Relaxed structures from a DFT study of interstitial O in amorphous In-Ga oxide (In:Ga = 1:1)

They can include metastable forms and reference structures, such as a clean host or a free molecule. Learned potentials proposed many of the starting structures, and made any amorphous part.

A periodic cell (Ga36In36O109), relaxed in r2SCAN:
181
Lattice="13.1988 0 0 0 13.1988 0 0 0 13.1988" pbc="T T T"
O 6.38 3.526 0.073
Ga 7.523 12.323 0.107
In 7.037 7.589 0.218
In 4.889 10.11 0.222
In 12.386 9.686 0.306
O 0.642 3.862 0.4
Ga 10.586 12.959 0.373
Ga 6.039 1.693 0.46
Ga 5.107 4.783 0.474
O 9.085 7.024 0.581
O 2.306 6.139 0.656
O 3.026 9.092 0.695
O 11.928 11.748 0.824
O 1.614 11.932 1.103
In 8.836 2.885 1.159
O 12.921 1.17 1.315
O 10.839 3.525 1.362
In 12.37 4.941 1.378
O 6.562 9.258 1.372
O 5.882 6.144 1.471
O 9.903 0.964 1.623
O 4.772 0.966 1.652
O 3.944 4.038 1.807
O 4.125 11.13 1.808
Ga 0.048 12.609 1.786
O 12.048 6.892 1.917
Ga 10.259 7.532 1.891
O 0.569 9.446 1.907
Ga 2.359 10.331 1.946
O 7.184 12.249 1.906
O 10.831 9.279 2.022
O 7.237 1.906 2.104
Ga 11.682 2.179 2.28
Ga 3.982 2.327 2.569
In 2.827 5.788 2.637
O 8.174 4.241 2.783
Ga 13.194 8.006 2.945
In 5.303 12.409 2.859
O 12.875 3.592 3.048
Ga 6.937 9.268 3.122
In 8.459 0.264 3.192
O 2.378 1.723 3.258
Ga 5.882 6.257 3.33
O 1.103 6.663 3.539
O 9.814 6.854 3.549
O 4.217 7.066 3.504
Ga 6.901 3.055 3.626
O 13.108 12.364 3.573
Ga 1.232 3.085 3.8
O 7.069 7.55 3.791
O 2.449 10.129 3.798
O 10.028 12.176 3.824
O 11.294 1.515 3.882
Ga 9.258 5.147 3.9
In 10.683 10.16 3.926
O 5.135 2.459 4.024
O 8.551 9.714 4.11
O 2.489 4.392 4.198
O 5.729 10.074 4.252
O 12.606 8.962 4.442
O 6.023 4.808 4.518
Ga 11.564 12.975 4.544
O 8.062 1.915 4.601
In 4.009 8.892 4.587
O 6.956 12.547 4.57
O 4.2 12.856 4.594
In 0.726 10.778 4.802
O 10.415 4.2 4.955
In 2.454 0.685 5.171
In 8.719 7.791 5.199
O 0.794 2.163 5.395
In 4.224 3.726 5.449
In 11.889 2.695 5.493
O 8.348 5.77 5.541
In 1.341 6.185 5.594
O 11.817 11.129 5.558
O 2.598 7.888 5.747
In 7.572 10.812 5.663
Ga 5.567 12.955 5.787
O 1.358 12.405 6.023
O 13.186 4.499 6.128
O 11.499 0.597 6.201
O 10.288 8.676 6.259
Ga 7.704 1.831 6.4
Ga 6.758 5.272 6.439
O 3.236 2.12 6.567
Ga 9.517 4.382 6.574
O 5.415 6.784 6.611
O 5.948 1.309 6.663
O 2.81 5.007 6.683
In 12.338 8.948 6.677
O 7.904 3.587 6.839
O 7.571 8.88 6.804
O 1.119 9.948 6.838
O 4.552 9.45 6.872
O 5.338 4.281 7.141
O 6.267 11.724 7.094
In 1.532 3.276 7.207
O 0.027 7.094 7.201
O 9.06 11.366 7.168
Ga 2.642 8.849 7.339
In 11.068 12.146 7.346
O 10.938 3.224 7.367
O 3.718 12.517 7.434
Ga 5.952 8.282 7.505
O 8.741 0.942 7.622
O 10.043 5.776 7.647
Ga 1.889 11.655 7.629
In 12.093 5.331 7.714
Ga 4.041 5.978 7.677
Ga 4.694 11.008 8.012
In 9.39 9.399 8.107
In 4.508 1.21 8.236
O 11.518 10.218 8.27
Ga 10.208 1.851 8.373
O 7.236 5.623 8.356
O 2.924 7.359 8.404
O 2.952 10.31 8.641
O 0.862 4.782 8.712
In 7.777 12.422 8.697
O 11.284 0.428 8.907
O 1.055 2.135 8.972
Ga 5.885 4.269 8.992
Ga 8.841 6.175 9.028
O 0.868 12.161 9.101
O 4.457 3.007 9.197
O 5.868 8.246 9.325
O 4.595 5.571 9.413
In 1.166 6.844 9.386
O 9.377 7.858 9.502
O 6.3 0.545 9.583
O 0.784 8.887 9.641
O 8.357 10.537 9.679
O 5.445 11.099 9.681
O 11.653 5.431 9.8
Ga 1.501 0.561 9.86
O 9.621 2.628 9.927
O 3.35 0.592 9.967
In 12.75 10.52 9.996
O 12.138 6.807 10.091
Ga 0.697 3.655 10.164
O 6.805 3.518 10.425
O 8.888 13.118 10.421
Ga 10.717 0.108 10.627
In 2.464 9.739 10.626
In 6.665 9.67 10.652
In 7.826 1.689 10.764
O 8.96 5.566 10.83
In 4.858 7.009 10.819
O 11.211 11.541 10.86
O 12.39 3.078 11.037
In 4.936 12.691 11.015
In 3.946 2.707 11.13
In 10.555 4.05 11.237
O 1.065 5.564 11.251
O 2.891 7.784 11.282
O 1.903 3.026 11.478
In 9.564 10.44 11.49
O 1.055 0.336 11.688
In 9.764 7.352 11.724
Ga 7.467 4.558 11.797
O 0.716 10.553 11.845
O 3.361 11.31 11.823
Ga 12.786 6.533 11.872
O 8.185 8.849 11.932
O 11.058 8.998 12.009
O 6.392 6.035 12.056
O 5.462 8.601 12.093
O 11.206 0.879 12.221
O 4.886 1.256 12.193
O 3.905 4.604 12.239
O 6.246 11.423 12.298
O 8.873 3.477 12.401
Ga 1.719 11.989 12.458
In 0.017 1.976 12.594
Ga 2.047 4.648 12.637
O 11.366 5.662 12.586
O 7.501 0.911 12.767
O 0.326 7.916 12.768
Ga 2.147 7.773 13.021
O 9.249 11.763 13.071

A periodic cell (Ga36In36O109), relaxed in HSE06:
181
Lattice="13.1988 0 0 0 13.1988 0 0 0 13.1988" pbc="T T T"
O 6.338 3.538 0.041
Ga 7.51 12.341 0.079
In 7.034 7.586 0.229
In 4.904 10.101 0.245
In 12.383 9.678 0.305
Ga 6.036 1.715 0.437
O 0.618 3.859 0.355
Ga 10.567 12.951 0.373
Ga 5.082 4.788 0.484
O 9.078 7.041 0.6
O 2.283 6.144 0.669
O 3.033 9.095 0.698
O 11.911 11.734 0.816
O 1.6 11.916 1.08
In 8.899 2.857 1.192
O 12.941 1.156 1.288
In 12.373 4.958 1.326
O 10.898 3.494 1.371
O 6.557 9.241 1.395
O 5.886 6.135 1.474
O 9.841 0.919 1.612
O 4.755 1.02 1.639
O 3.926 4.068 1.825
O 4.124 11.136 1.809
Ga 0.036 12.592 1.765
O 12.052 6.881 1.928
Ga 10.262 7.522 1.91
O 0.564 9.43 1.895
Ga 2.353 10.329 1.936
O 7.137 12.286 1.873
O 10.834 9.266 2.038
O 7.232 1.932 2.073
Ga 11.839 2.243 2.309
Ga 3.978 2.366 2.584
In 2.818 5.81 2.648
O 8.223 4.209 2.817
In 5.265 12.472 2.813
O 12.966 3.645 3.015
Ga 13.191 8.005 2.954
Ga 6.935 9.239 3.144
In 8.43 0.235 3.169
O 2.393 1.757 3.306
Ga 5.887 6.257 3.333
O 4.225 7.074 3.493
O 13.087 12.329 3.547
Ga 6.919 3.043 3.615
O 1.117 6.685 3.57
O 9.835 6.838 3.568
O 7.109 7.52 3.776
O 2.436 10.118 3.786
O 10.026 12.188 3.795
O 11.383 1.531 3.863
Ga 1.261 3.121 3.863
Ga 9.277 5.139 3.937
In 10.676 10.186 3.897
O 5.144 2.497 4.021
O 8.558 9.706 4.127
O 2.522 4.422 4.225
O 5.733 9.993 4.303
O 12.604 8.973 4.44
O 6.035 4.824 4.53
Ga 11.56 12.976 4.511
O 8.039 1.862 4.585
In 3.986 8.883 4.579
O 6.946 12.495 4.55
O 4.212 12.88 4.576
In 0.721 10.779 4.794
O 10.427 4.175 4.985
In 2.476 0.701 5.191
In 8.739 7.785 5.207
O 0.795 2.179 5.428
In 11.883 2.659 5.542
In 4.242 3.741 5.463
O 11.793 11.125 5.535
O 8.367 5.773 5.564
In 1.35 6.197 5.617
In 7.547 10.779 5.673
O 2.613 7.89 5.764
Ga 5.579 12.934 5.769
O 1.381 12.401 5.99
O 13.19 4.503 6.146
O 11.475 0.576 6.173
O 10.287 8.634 6.307
Ga 7.699 1.815 6.389
Ga 6.765 5.271 6.443
O 3.242 2.139 6.572
Ga 9.521 4.359 6.596
O 5.423 6.781 6.644
O 5.947 1.284 6.654
O 2.812 5.015 6.707
In 12.329 8.954 6.66
O 7.902 3.572 6.801
O 7.572 8.87 6.81
O 1.121 9.953 6.824
O 4.551 9.449 6.909
O 6.26 11.716 7.091
In 1.54 3.296 7.218
O 5.344 4.283 7.152
O 0.018 7.102 7.188
O 9.043 11.349 7.171
In 11.034 12.138 7.317
O 10.923 3.19 7.386
Ga 2.648 8.857 7.351
O 3.715 12.519 7.428
Ga 5.953 8.288 7.517
O 8.722 0.938 7.627
Ga 1.89 11.66 7.609
In 12.097 5.345 7.709
O 10.053 5.739 7.673
Ga 4.047 5.982 7.696
Ga 4.684 11.014 8.021
In 9.39 9.392 8.117
In 4.523 1.214 8.232
O 11.528 10.232 8.242
Ga 10.181 1.835 8.403
O 7.259 5.599 8.355
O 2.912 7.357 8.411
O 2.934 10.319 8.645
O 0.853 4.795 8.718
In 7.771 12.405 8.693
O 11.251 0.397 8.896
O 1.046 2.149 8.961
Ga 5.902 4.279 9.007
Ga 8.85 6.175 9.039
O 0.866 12.185 9.069
O 4.505 2.993 9.222
O 5.884 8.25 9.338
O 4.614 5.582 9.427
In 1.153 6.852 9.375
O 9.378 7.858 9.505
O 6.293 0.524 9.571
O 0.78 8.888 9.646
O 8.352 10.53 9.689
O 5.436 11.098 9.686
Ga 1.505 0.575 9.841
O 11.67 5.443 9.797
O 3.349 0.599 9.941
In 12.767 10.548 9.95
O 9.608 2.615 9.959
O 12.139 6.791 10.079
Ga 0.675 3.66 10.157
O 6.845 3.525 10.426
O 8.873 13.12 10.396
Ga 10.698 0.063 10.62
In 2.453 9.74 10.626
In 7.796 1.671 10.73
In 6.66 9.679 10.661
O 8.971 5.572 10.837
In 4.877 7.027 10.822
O 11.192 11.495 10.827
O 12.371 3.09 11.038
In 4.915 12.69 11.009
In 3.93 2.711 11.132
In 10.539 4.06 11.239
O 1.065 5.598 11.249
O 2.922 7.811 11.298
O 1.896 3.044 11.448
In 9.564 10.408 11.499
O 1.061 0.351 11.668
In 9.739 7.343 11.748
Ga 7.458 4.546 11.832
O 0.703 10.574 11.808
O 3.341 11.32 11.798
Ga 12.783 6.565 11.857
O 8.175 8.842 11.932
O 6.401 6.048 12.056
O 5.475 8.61 12.107
O 11.03 8.971 12.06
O 11.212 0.833 12.205
O 4.867 1.254 12.177
O 3.882 4.594 12.256
O 6.22 11.427 12.302
Ga 1.709 11.995 12.435
O 8.896 3.546 12.474
In 13.196 1.966 12.567
Ga 2.029 4.66 12.624
O 11.378 5.677 12.578
O 7.474 0.92 12.726
O 0.337 7.936 12.756
Ga 2.154 7.776 13.022
O 9.227 11.765 13.038

A periodic cell (Ga36In36O109, charge -1, net moment 1 μB), relaxed in r2SCAN:
181
Lattice="13.1988 0 0 0 13.1988 0 0 0 13.1988" pbc="T T T"
Ga 7.49 12.247 0.096
O 11.818 3.2 0.185
O 6.434 3.472 0.189
In 12.388 9.68 0.187
In 7.035 7.526 0.271
In 4.917 10.053 0.26
Ga 10.527 12.993 0.342
Ga 6.05 1.638 0.513
Ga 5.157 4.757 0.526
O 2.92 6.342 0.458
O 9.053 6.921 0.611
O 3.018 9.171 0.615
O 11.836 11.74 0.79
O 1.573 11.888 0.972
O 1.178 4.759 1.149
O 13.012 1.121 1.197
In 12.236 5.023 1.173
In 8.744 3.092 1.337
O 6.607 9.244 1.365
O 10.006 1.197 1.493
O 5.933 6.121 1.542
O 4.091 11.21 1.704
Ga 0.027 12.588 1.661
O 4.829 0.951 1.751
O 11.993 6.968 1.816
O 0.542 9.469 1.808
Ga 11.67 2.286 1.948
O 4.003 4.042 1.867
Ga 10.206 7.551 1.896
O 10.657 9.327 1.859
Ga 2.343 10.364 1.879
O 7.169 12.222 1.899
O 7.265 1.912 2.222
O 10.51 4.082 2.155
In 2.753 5.812 2.522
Ga 4.048 2.337 2.625
O 13.073 3.599 2.696
Ga 13.167 8.032 2.84
In 5.303 12.28 2.921
O 8.023 4.363 2.961
Ga 6.972 9.273 3.121
In 8.365 0.335 3.195
O 2.427 1.766 3.308
Ga 5.862 6.255 3.415
O 13.021 12.305 3.444
O 1.114 6.769 3.474
O 9.796 6.795 3.533
O 10.051 12.369 3.536
Ga 9.664 4.944 3.6
O 4.178 7.053 3.561
In 10.605 10.339 3.649
O 11.572 1.711 3.702
O 2.45 10.158 3.728
Ga 1.257 3.129 3.769
Ga 6.893 3.126 3.79
O 7.015 7.595 3.884
O 5.138 2.502 4.122
O 8.564 9.73 4.135
O 5.689 10.192 4.063
O 2.445 4.487 4.204
O 12.486 9.03 4.246
Ga 11.564 13.141 4.313
In 0.669 10.791 4.645
O 7.025 12.535 4.611
O 4.281 12.912 4.643
O 8.075 1.957 4.703
O 6.022 4.856 4.67
In 4.011 8.926 4.668
O 10.512 4.284 5.063
In 2.54 0.775 5.202
In 8.753 7.711 5.175
O 0.781 2.322 5.406
O 11.601 11.081 5.416
In 4.239 3.838 5.501
In 1.397 6.217 5.499
In 11.87 2.697 5.554
In 7.422 10.707 5.718
O 2.533 8.009 5.773
O 1.368 12.456 5.83
Ga 5.686 13.111 5.777
O 11.466 0.573 6.021
O 8.433 5.865 5.968
O 13.187 4.694 6.316
In 12.148 9.063 6.433
Ga 7.771 1.919 6.513
O 10.266 8.32 6.469
O 3.232 2.211 6.6
Ga 6.827 5.264 6.641
O 5.008 9.573 6.614
O 5.992 1.415 6.737
Ga 9.641 4.482 6.686
O 2.863 5.077 6.679
O 5.465 6.755 6.703
O 0.81 10.098 6.679
O 7.651 8.848 6.842
O 8.024 3.628 7.015
O 0.211 7.402 7.024
O 9.02 11.294 7.143
O 6.283 11.86 7.148
In 1.526 3.402 7.237
In 10.979 12.141 7.191
O 5.377 4.24 7.26
O 10.9 3.089 7.359
Ga 1.891 8.686 7.394
Ga 1.86 11.682 7.419
O 3.69 12.618 7.41
Ga 6.008 8.29 7.51
O 8.755 0.908 7.676
Ga 4.059 6.038 7.716
Ga 4.672 11.014 7.787
In 12.356 5.779 7.975
O 10.294 5.541 8.086
O 2.937 10.25 8.067
In 9.397 9.319 8.152
O 11.48 10.228 8.194
In 4.487 1.237 8.254
O 2.958 7.419 8.352
Ga 10.202 1.851 8.466
O 7.191 5.591 8.597
In 7.829 12.389 8.65
O 11.261 0.343 8.823
O 1.02 4.845 8.833
O 1.24 2.184 9.025
O 0.925 12.133 8.963
Ga 5.811 4.216 9.118
Ga 8.854 6.085 9.142
O 4.409 2.955 9.343
O 5.878 8.202 9.341
O 1.128 9.031 9.365
O 4.485 5.537 9.478
O 6.254 0.376 9.617
O 9.375 7.787 9.595
In 1.549 6.85 9.726
O 8.271 10.474 9.671
O 4.996 10.818 9.674
Ga 1.507 0.504 9.763
O 12.594 6.843 9.84
In 12.836 10.45 9.844
O 3.342 0.571 10.015
O 9.596 2.499 10.07
Ga 0.828 3.667 10.245
In 2.977 9.815 10.171
O 8.849 12.996 10.414
O 6.798 3.412 10.497
Ga 10.684 13.106 10.512
O 12.382 3.072 10.715
In 6.626 9.641 10.665
O 11.177 11.357 10.724
In 7.778 1.559 10.793
In 4.972 6.94 10.843
O 9.03 5.42 10.903
In 4.878 12.609 11.01
O 2.967 7.849 11.126
In 3.806 2.515 11.241
O 1.136 5.475 11.416
O 0.973 0.214 11.533
In 10.611 3.792 11.49
In 9.559 10.337 11.5
Ga 12.768 6.603 11.647
O 3.258 11.261 11.697
O 1.763 2.985 11.803
Ga 7.514 4.474 11.816
In 9.722 7.257 11.775
O 0.503 10.476 11.801
O 8.153 8.8 11.963
O 11.038 8.871 12.004
O 11.16 0.734 12.064
O 6.419 5.947 12.107
O 5.46 8.535 12.124
O 6.223 11.339 12.239
O 4.883 1.135 12.261
O 3.989 4.396 12.268
Ga 1.599 11.84 12.318
In 13.041 1.792 12.382
O 11.358 5.737 12.378
O 8.876 3.447 12.559
O 0.396 7.832 12.707
O 7.475 0.834 12.794
Ga 2.218 4.714 12.772
Ga 2.215 7.861 12.885
O 9.227 11.74 13.045

A periodic cell (Ga36In36O109, charge -1, net moment 1 μB), relaxed in HSE06:
181
Lattice="13.1988 0 0 0 13.1988 0 0 0 13.1988" pbc="T T T"
Ga 7.474 12.257 0.088
O 11.82 3.192 0.182
O 6.414 3.463 0.188
In 12.406 9.682 0.167
In 7.043 7.511 0.278
In 4.948 10.029 0.288
Ga 10.528 12.986 0.33
Ga 6.031 1.64 0.5
Ga 5.148 4.746 0.545
O 2.893 6.336 0.475
O 9.058 6.94 0.616
O 3.032 9.178 0.59
O 11.824 11.725 0.783
O 1.557 11.875 0.948
O 13.016 1.099 1.168
O 1.151 4.752 1.152
In 12.214 5.015 1.168
In 8.777 3.057 1.357
O 6.612 9.213 1.384
O 10.034 1.195 1.474
O 5.94 6.108 1.549
Ga 0.015 12.571 1.647
O 4.088 11.215 1.678
O 4.827 0.976 1.759
O 11.994 6.953 1.83
O 0.547 9.448 1.78
Ga 11.7 2.272 1.939
O 3.981 4.051 1.875
Ga 10.211 7.545 1.911
O 10.657 9.315 1.9
Ga 2.342 10.361 1.851
O 7.134 12.231 1.89
O 7.284 1.897 2.223
O 10.532 4.068 2.166
In 2.755 5.823 2.535
Ga 4.039 2.353 2.639
O 13.121 3.592 2.645
Ga 13.169 8.034 2.838
In 5.273 12.283 2.909
O 8.055 4.321 2.978
Ga 6.956 9.262 3.145
In 8.321 0.306 3.213
O 2.428 1.788 3.345
Ga 5.863 6.258 3.424
O 12.993 12.272 3.425
O 1.127 6.785 3.483
O 9.793 6.777 3.54
O 10.02 12.367 3.526
Ga 9.686 4.927 3.606
O 4.184 7.062 3.559
O 11.605 1.691 3.688
O 2.444 10.157 3.701
In 10.584 10.344 3.653
Ga 6.903 3.109 3.791
Ga 1.254 3.153 3.791
O 7.026 7.586 3.895
O 5.651 10.174 4.048
O 5.137 2.539 4.12
O 2.449 4.505 4.214
O 12.517 9.047 4.244
O 8.548 9.728 4.15
Ga 11.544 13.125 4.287
In 0.681 10.796 4.628
O 7.012 12.496 4.623
O 4.29 12.934 4.63
O 8.044 1.915 4.714
O 6.033 4.867 4.678
In 3.995 8.932 4.66
O 10.525 4.261 5.07
In 2.558 0.794 5.211
In 8.76 7.702 5.182
O 0.751 2.368 5.426
O 11.568 11.073 5.403
In 4.253 3.857 5.513
In 1.409 6.241 5.506
In 11.839 2.641 5.553
In 7.452 10.706 5.74
O 2.536 8.024 5.78
O 1.397 12.463 5.801
Ga 5.676 13.077 5.791
O 11.445 0.542 5.998
O 8.454 5.876 6.002
O 0.022 4.765 6.336
In 12.146 9.085 6.411
Ga 7.75 1.914 6.523
O 10.264 8.349 6.459
O 3.22 2.232 6.599
O 5.001 9.566 6.624
O 5.98 1.387 6.742
Ga 9.659 4.476 6.692
O 2.885 5.088 6.682
Ga 6.844 5.261 6.654
O 5.482 6.748 6.738
O 0.814 10.122 6.659
O 7.657 8.856 6.848
O 8.037 3.624 6.984
O 0.209 7.451 7.027
In 1.519 3.439 7.232
O 9.02 11.297 7.167
O 6.291 11.839 7.156
In 10.969 12.132 7.183
O 5.4 4.227 7.266
O 10.884 3.054 7.35
Ga 1.877 8.699 7.396
Ga 1.862 11.693 7.399
O 3.712 12.622 7.394
Ga 6.016 8.298 7.513
O 8.72 0.915 7.702
Ga 4.063 6.05 7.731
Ga 4.671 11.007 7.791
In 12.38 5.825 7.979
O 10.33 5.525 8.092
O 2.929 10.265 8.063
In 9.405 9.319 8.158
O 11.491 10.238 8.173
In 4.483 1.249 8.251
O 2.943 7.42 8.352
Ga 10.178 1.843 8.481
O 7.225 5.57 8.605
In 7.82 12.38 8.662
O 11.23 0.327 8.813
O 1.028 4.86 8.848
O 0.918 12.163 8.93
O 1.231 2.204 9.009
Ga 5.829 4.221 9.124
Ga 8.885 6.078 9.143
O 5.896 8.209 9.346
O 4.445 2.947 9.365
O 1.135 9.055 9.369
O 4.511 5.548 9.483
O 6.245 0.359 9.627
O 9.401 7.783 9.586
Ga 1.506 0.523 9.742
In 1.56 6.863 9.742
O 8.268 10.468 9.682
O 4.99 10.808 9.676
O 12.621 6.856 9.847
In 12.842 10.476 9.816
O 3.339 0.584 9.991
O 9.592 2.491 10.092
Ga 0.823 3.671 10.241
In 2.981 9.818 10.159
O 8.837 13.003 10.406
O 6.824 3.415 10.503
Ga 10.668 13.078 10.501
O 12.379 3.092 10.729
In 6.626 9.646 10.672
O 11.145 11.324 10.684
In 7.758 1.548 10.776
In 5 6.953 10.838
O 9.048 5.426 10.908
In 4.855 12.608 11.005
O 2.988 7.857 11.119
In 3.8 2.52 11.244
O 1.147 5.489 11.425
O 0.973 0.236 11.51
In 10.604 3.793 11.5
In 9.554 10.322 11.518
O 3.217 11.284 11.643
Ga 12.781 6.603 11.651
O 1.763 2.995 11.788
Ga 7.517 4.473 11.831
In 9.721 7.254 11.785
O 0.459 10.516 11.781
O 11.175 0.697 12.044
O 8.153 8.79 11.954
O 6.43 5.952 12.106
O 5.476 8.534 12.13
O 11.015 8.868 12.051
O 6.202 11.338 12.246
O 4.851 1.125 12.259
O 3.982 4.384 12.29
Ga 1.58 11.857 12.293
In 13.027 1.789 12.365
O 11.372 5.739 12.378
O 8.89 3.505 12.608
O 0.415 7.854 12.674
O 7.45 0.839 12.776
Ga 2.215 4.715 12.777
Ga 2.232 7.855 12.879
O 9.209 11.751 13.03

A periodic cell (Ga36In36O109, charge -2), relaxed in r2SCAN:
181
Lattice="13.1988 0 0 0 13.1988 0 0 0 13.1988" pbc="T T T"
Ga 7.493 12.259 0.091
O 11.839 3.211 0.247
O 6.46 3.483 0.188
In 12.405 9.677 0.181
In 7.057 7.538 0.256
In 4.93 10.063 0.268
Ga 10.525 12.996 0.343
O 3.073 6.392 0.41
Ga 6.04 1.648 0.507
Ga 5.187 4.794 0.509
O 9.065 6.915 0.579
O 3.005 9.23 0.575
O 11.836 11.742 0.794
O 1.565 11.912 0.988
O 1.288 4.643 1.15
O 12.98 1.143 1.277
In 8.688 3.113 1.308
In 12.411 4.927 1.345
O 6.621 9.249 1.365
O 9.94 1.173 1.478
O 5.987 6.138 1.536
O 4.814 0.969 1.746
O 4.102 11.223 1.712
Ga 0.008 12.598 1.686
O 12.022 6.907 1.823
O 10.701 9.273 1.841
O 0.545 9.475 1.81
O 4.097 4.077 1.901
Ga 10.239 7.492 1.864
Ga 2.347 10.384 1.878
O 7.171 12.239 1.891
Ga 11.603 2.292 2.046
O 10.436 4.07 2.121
O 7.244 1.912 2.223
In 2.742 5.791 2.454
Ga 4.043 2.363 2.621
Ga 13.169 8.026 2.824
In 5.314 12.309 2.921
O 12.825 3.588 3.014
O 7.969 4.375 2.963
Ga 6.959 9.258 3.126
In 8.404 0.354 3.173
O 2.405 1.803 3.274
Ga 5.853 6.239 3.404
O 1.121 6.765 3.447
O 9.77 6.788 3.507
O 4.168 7.041 3.538
O 13.005 12.296 3.465
Ga 9.631 4.933 3.571
In 10.61 10.28 3.637
O 10.009 12.282 3.555
O 11.292 1.595 3.732
Ga 1.217 3.167 3.724
O 2.454 10.153 3.722
Ga 6.872 3.115 3.791
O 6.986 7.59 3.907
O 5.12 2.495 4.135
O 8.561 9.705 4.127
O 5.686 10.191 4.066
O 2.437 4.495 4.188
O 12.488 9.013 4.243
Ga 11.511 13.059 4.361
In 0.675 10.784 4.646
O 7.015 12.548 4.599
O 4.265 12.929 4.637
O 8.062 1.954 4.7
O 6.005 4.858 4.686
In 4.014 8.907 4.656
O 10.483 4.307 5.041
In 2.508 0.806 5.169
In 8.743 7.702 5.165
O 0.776 2.314 5.39
In 11.857 2.705 5.432
O 11.591 11.06 5.416
In 4.217 3.846 5.494
In 1.4 6.207 5.473
In 7.45 10.729 5.701
O 2.519 8.01 5.759
O 1.398 12.445 5.821
Ga 5.668 13.106 5.777
O 8.427 5.881 6.001
O 11.534 0.535 6.056
O 13.188 4.713 6.304
In 12.148 9.056 6.434
Ga 7.771 1.915 6.51
O 10.259 8.326 6.453
O 3.22 2.21 6.597
Ga 6.816 5.259 6.638
O 4.987 9.561 6.616
O 5.994 1.404 6.745
Ga 9.643 4.474 6.676
O 2.853 5.074 6.677
O 5.458 6.755 6.709
O 0.807 10.102 6.681
O 7.645 8.864 6.834
O 8.018 3.628 7.005
O 0.21 7.408 7.028
O 9.033 11.303 7.145
O 6.292 11.85 7.139
In 1.492 3.39 7.218
In 11.005 12.131 7.221
O 10.908 3.07 7.285
O 5.364 4.239 7.264
Ga 1.887 8.684 7.387
Ga 1.873 11.692 7.42
O 3.708 12.612 7.416
Ga 6.007 8.292 7.505
O 8.767 0.916 7.675
Ga 4.051 6.03 7.716
Ga 4.679 11.006 7.787
In 12.365 5.776 7.981
O 10.302 5.514 8.092
In 9.389 9.32 8.14
O 2.935 10.251 8.07
In 4.473 1.247 8.246
O 11.48 10.216 8.203
O 2.947 7.413 8.341
Ga 10.233 1.863 8.441
O 7.187 5.587 8.599
In 7.836 12.404 8.649
O 11.283 0.357 8.834
O 1.016 4.832 8.831
O 1.227 2.175 9.016
O 0.933 12.132 8.97
Ga 5.804 4.219 9.119
Ga 8.855 6.076 9.131
O 4.407 2.956 9.349
O 5.891 8.204 9.338
O 1.121 9.037 9.366
O 4.481 5.544 9.483
O 6.269 0.384 9.62
O 9.386 7.782 9.573
In 1.548 6.857 9.729
O 8.276 10.485 9.666
O 5 10.82 9.674
Ga 1.496 0.509 9.778
O 12.604 6.827 9.862
In 12.833 10.448 9.856
O 3.337 0.572 10.009
O 9.64 2.513 10.053
Ga 0.842 3.657 10.249
In 2.961 9.842 10.175
O 8.868 13.01 10.416
O 6.806 3.414 10.483
Ga 10.705 13.143 10.525
In 6.633 9.648 10.662
O 11.187 11.384 10.721
In 7.818 1.583 10.793
O 12.402 3.076 10.754
In 4.968 6.953 10.845
O 9.022 5.43 10.899
In 4.887 12.621 11.002
O 2.98 7.88 11.105
In 3.795 2.512 11.244
O 1.183 5.482 11.412
In 10.644 3.809 11.534
In 9.569 10.351 11.488
O 0.965 0.228 11.555
Ga 12.8 6.562 11.68
O 3.256 11.293 11.69
O 1.771 2.977 11.789
Ga 7.527 4.485 11.79
In 9.765 7.257 11.755
O 0.515 10.486 11.806
O 8.174 8.801 11.944
O 11.057 8.896 11.981
O 11.182 0.751 12.086
O 6.411 5.944 12.104
O 5.476 8.545 12.126
O 6.228 11.344 12.236
O 4.871 1.131 12.265
O 4.009 4.367 12.278
Ga 1.602 11.857 12.333
In 13.068 1.823 12.45
O 11.355 5.741 12.373
O 8.872 3.41 12.516
O 0.431 7.823 12.711
O 7.462 0.841 12.781
Ga 2.254 4.755 12.798
Ga 2.259 7.86 12.881
O 9.227 11.741 13.037
